Relaxed structures: In0.875Al0.125As/AlSb on In0.875Al0.125As(001)

Each layer is strained to the substrate's lattice, and an alloy is one quasirandom cell.

A superlattice of the two layers (Al27As24In21Sb24), relaxed in r2SCAN:
96
Lattice="8.5334 0 0 0 8.5334 0 0 0 36.946" pbc="T T T"
In 0.002 0.004 0.71
In 4.264 0.004 0.703
In 0.001 4.263 0.709
Al 4.263 4.262 0.732
As 6.304 4.262 2.143
As 2.134 0.013 2.242
As 6.399 0.006 2.228
As 2.227 4.255 2.158
In 6.385 2.153 3.737
In 2.148 6.382 3.725
In 6.384 6.381 3.718
In 2.15 2.153 3.771
As 8.529 6.39 5.24
As 4.287 2.134 5.311
As 8.514 2.142 5.285
As 4.27 6.4 5.265
In 4.292 4.287 6.814
In 8.506 4.286 6.808
In 4.291 8.512 6.819
In 8.506 8.511 6.814
As 2.141 -0.001 8.32
As 2.132 4.267 8.292
As 6.4 4.37 8.39
As 6.387 8.429 8.416
In 2.157 2.15 9.832
In 6.38 2.147 9.828
In 2.153 6.384 9.833
Al 6.382 6.382 9.832
As 8.431 6.399 11.22
As 0.001 2.131 11.315
As 4.37 6.299 11.307
As 4.27 2.232 11.403
Al 4.288 4.288 12.786
In 8.515 4.291 12.794
In 4.287 8.508 12.789
In 8.512 8.505 12.795
As 2.238 4.29 14.195
As 6.295 4.272 14.24
As 2.135 8.514 14.294
As 6.398 8.529 14.341
In 2.154 2.16 15.771
In 6.38 2.161 15.817
In 2.154 6.375 15.811
In 6.38 6.374 15.829
As 0.013 2.154 17.336
As 4.254 2.139 17.38
As 0.005 6.38 17.354
As 4.262 6.395 17.4
Al 0.005 0.004 18.644
Al 4.262 0.004 18.684
Al 0.005 4.263 18.679
Al 4.262 4.263 18.697
Sb 2.123 0.002 20.24
Sb 6.411 0.004 20.231
Sb 6.405 4.264 20.248
Sb 2.128 4.266 20.257
Al 2.129 2.13 21.816
Al 6.404 2.13 21.811
Al 2.129 6.404 21.813
Al 6.404 6.404 21.806
Sb 4.268 2.131 23.381
Sb 8.532 2.133 23.388
Sb 4.269 6.403 23.379
Sb 8.532 6.402 23.385
Al -0.001 0 24.956
Al 4.268 0 24.954
Al -0.001 4.268 24.955
Al 4.268 4.268 24.952
Sb 2.133 0 26.524
Sb 6.4 0 26.525
Sb 2.133 4.267 26.526
Sb 6.401 4.267 26.527
Al 2.131 2.131 28.096
Al 6.403 2.131 28.097
Al 2.131 6.403 28.096
Al 6.403 6.403 28.097
Sb 0 2.125 29.675
Sb 4.267 2.131 29.661
Sb 0 6.409 29.674
Sb 4.267 6.403 29.66
Al 4.267 0 31.234
Al 0 4.268 31.232
Al 4.267 4.267 31.223
Al 0 0 31.267
Sb 2.153 0 32.826
Sb 6.38 -0.001 32.828
Sb 2.138 4.267 32.792
Sb 6.396 4.268 32.794
Al 2.159 2.149 34.381
Al 6.374 2.149 34.384
Al 2.159 6.385 34.383
Al 6.374 6.385 34.388
Sb 0.001 2.133 35.886
Sb 0.003 6.401 35.892
Sb 4.265 2.23 35.982
Sb 4.264 6.303 35.988
